Relaxed surfaces of Pd4ScIn3 (Im-3m)

Miller indices refer to the conventional cell with roughly a = 6.5 Å. A slab's termination, or an adsorbate's site, needn't be the most stable one. Unless it was free, the lattice is the bulk crystal's, which may come from another functional.

A (110) slab (6 In, 8 Pd and 2 Sc atoms), relaxed in r2SCAN with the first 8 atoms held:
16
Lattice="5.6666 0 0 -1.8889 5.3426 0 0 0 21.8402" pbc="T T F"
In 1.889 2.671 6.007
Sc 0 0 6.165
Pd 2.833 0 6.344
Pd -0.944 2.671 6.344
Pd 0.944 1.336 8.513
In 3.778 1.336 8.513
In 0 4.007 8.513
Pd 2.833 4.007 8.513
In 0 0 10.832
Pd 2.833 0 10.764
Pd -0.944 2.671 10.764
Sc 1.889 2.671 10.879
Pd 0.965 1.365 13.001
Pd 2.812 3.977 13.001
In 3.79 1.327 13.224
In -0.012 4.015 13.224

A (110) slab (6 In, 8 Pd and 2 Sc atoms), relaxed in r2SCAN with the first 8 atoms held:
16
Lattice="5.6666 0 0 -1.8889 5.3426 0 0 0 21.8402" pbc="T T F"
In 3.789 1.328 6.098
In -0.011 4.015 6.098
Pd 0.971 1.373 6.357
Pd 2.807 3.97 6.357
In 0 0 8.513
Pd 2.833 0 8.513
Pd -0.944 2.671 8.513
Sc 1.889 2.671 8.513
In 3.72 1.377 10.789
In 0.058 3.966 10.789
Pd 0.895 1.266 10.871
Pd 2.883 4.077 10.871
Pd 2.833 0 12.968
Pd -0.944 2.671 12.968
Sc 0 0 13.189
In 1.889 2.671 13.326

A (110) slab with C added as an adsorbate (1 C, 12 In, 16 Pd and 4 Sc atoms), relaxed in r2SCAN with the first 16 atoms held:
33
Lattice="3.7778 5.3426 0 -7.5555 5.3426 0 0 0 21.8402" pbc="T T F"
In -1.877 1.328 6.098
In -5.678 4.015 6.098
In -0.011 4.015 6.098
In -3.766 6.67 6.098
Pd 0.971 1.373 6.357
Pd -2.86 3.97 6.357
Pd 2.807 3.97 6.357
Pd -0.918 6.715 6.357
In 0 0 8.513
Sc -3.778 2.671 8.513
Pd -0.944 2.671 8.513
Sc 1.889 2.671 8.513
Pd -4.722 5.343 8.513
In -1.889 5.343 8.513
Pd 0.944 5.343 8.513
Pd -2.833 8.014 8.513
In 0.03 3.986 10.737
In -5.657 4 10.769
In -3.829 6.715 10.783
Pd 0.899 1.276 10.867
In -1.94 1.372 10.862
Pd -2.854 4.046 10.881
Pd 2.875 4.069 10.867
Pd -0.988 6.685 10.881
Pd -0.996 3.031 13.035
Pd 0.588 5.272 13.035
Pd -4.842 5.373 12.967
Pd -2.902 8.116 12.967
Sc -2.076 5.475 13.203
Sc -0.166 0.117 13.306
In 1.843 2.703 13.264
In -3.881 2.744 13.401
C -1.917 1.355 13.556

A (110) slab (12 In, 16 Pd and 4 Sc atoms), relaxed in r2SCAN with the first 16 atoms held:
32
Lattice="3.7778 5.3426 0 -7.5555 5.3426 0 0 0 21.8402" pbc="T T F"
In -1.877 1.328 6.098
In -5.678 4.015 6.098
In -0.011 4.015 6.098
In -3.766 6.67 6.098
Pd 0.971 1.373 6.357
Pd -2.86 3.97 6.357
Pd 2.807 3.97 6.357
Pd -0.918 6.715 6.357
In 0 0 8.513
Sc -3.778 2.671 8.513
Pd -0.944 2.671 8.513
Sc 1.889 2.671 8.513
Pd -4.722 5.343 8.513
In -1.889 5.343 8.513
Pd 0.944 5.343 8.513
Pd -2.833 8.014 8.513
In -1.939 1.371 10.787
In -5.606 3.964 10.791
In 0.059 3.965 10.792
In -3.826 6.713 10.787
Pd -2.782 4.067 10.874
Pd -6.65 6.611 10.874
Pd -0.984 6.61 10.874
Pd -4.672 9.408 10.874
Pd -0.941 2.659 12.971
Pd -4.709 5.339 12.969
Pd 0.957 5.343 12.971
Pd -2.826 8.002 12.969
Sc -7.544 5.334 13.191
Sc -1.879 5.335 13.196
In -3.773 2.668 13.329
In -5.66 8.009 13.322

A (110) slab with CH3 added as an adsorbate (1 C, 3 H, 12 In, 16 Pd and 4 Sc atoms), relaxed in r2SCAN with the first 16 atoms held:
36
Lattice="3.7778 5.3426 0 -7.5555 5.3426 0 0 0 21.8402" pbc="T T F"
In -1.877 1.328 6.098
In -5.678 4.015 6.098
In -0.011 4.015 6.098
In -3.766 6.67 6.098
Pd 0.971 1.373 6.357
Pd -2.86 3.97 6.357
Pd 2.807 3.97 6.357
Pd -0.918 6.715 6.357
In 0 0 8.513
Sc -3.778 2.671 8.513
Pd -0.944 2.671 8.513
Sc 1.889 2.671 8.513
Pd -4.722 5.343 8.513
In -1.889 5.343 8.513
Pd 0.944 5.343 8.513
Pd -2.833 8.014 8.513
Pd 0.889 1.262 10.827
In 0.08 4.005 10.77
In -3.811 6.693 10.779
In 1.854 6.689 10.828
In -1.85 9.307 10.779
Pd -2.793 4.041 10.854
Pd -0.943 6.611 10.94
Pd -4.671 9.406 10.897
Pd -0.936 2.788 12.913
Pd -4.733 5.305 12.961
Pd -2.849 8.026 12.958
Pd 0.904 5.28 13.097
Sc -1.912 5.353 13.187
In -5.683 7.921 13.212
In -3.794 2.692 13.303
Sc 3.72 5.355 13.313
C 2.216 5.38 14.979
H -1.028 0.996 15.147
H 2.88 4.549 15.3
H 1.396 5.382 15.692

A (110) slab with CH3 added as an adsorbate (1 C, 3 H, 12 In, 16 Pd and 4 Sc atoms), relaxed in r2SCAN with the first 16 atoms held:
36
Lattice="3.7778 5.3426 0 -7.5555 5.3426 0 0 0 21.8402" pbc="T T F"
In -1.877 1.328 6.098
In -5.678 4.015 6.098
In -0.011 4.015 6.098
In -3.766 6.67 6.098
Pd 0.971 1.373 6.357
Pd -2.86 3.97 6.357
Pd 2.807 3.97 6.357
Pd -0.918 6.715 6.357
In 0 0 8.513
Sc -3.778 2.671 8.513
Pd -0.944 2.671 8.513
Sc 1.889 2.671 8.513
Pd -4.722 5.343 8.513
In -1.889 5.343 8.513
Pd 0.944 5.343 8.513
Pd -2.833 8.014 8.513
In -1.923 1.36 10.813
In -5.63 3.981 10.808
In 0.05 3.971 10.764
Pd -6.651 6.62 10.846
In -3.826 6.712 10.767
Pd -2.794 4.06 10.857
Pd -0.981 6.624 10.856
Pd -4.68 9.407 10.85
Pd -0.936 2.716 12.95
Pd 0.903 5.32 12.95
Pd -4.689 5.36 12.949
Pd -2.838 7.975 12.948
Sc -1.891 5.344 13.198
In -3.777 2.672 13.302
In 1.889 2.672 13.252
Sc 0.002 0.003 13.614
C 3.744 5.347 15.759
H 2.801 5.774 16.119
H -6.768 5.942 16.176
H -3.726 9.672 16.158
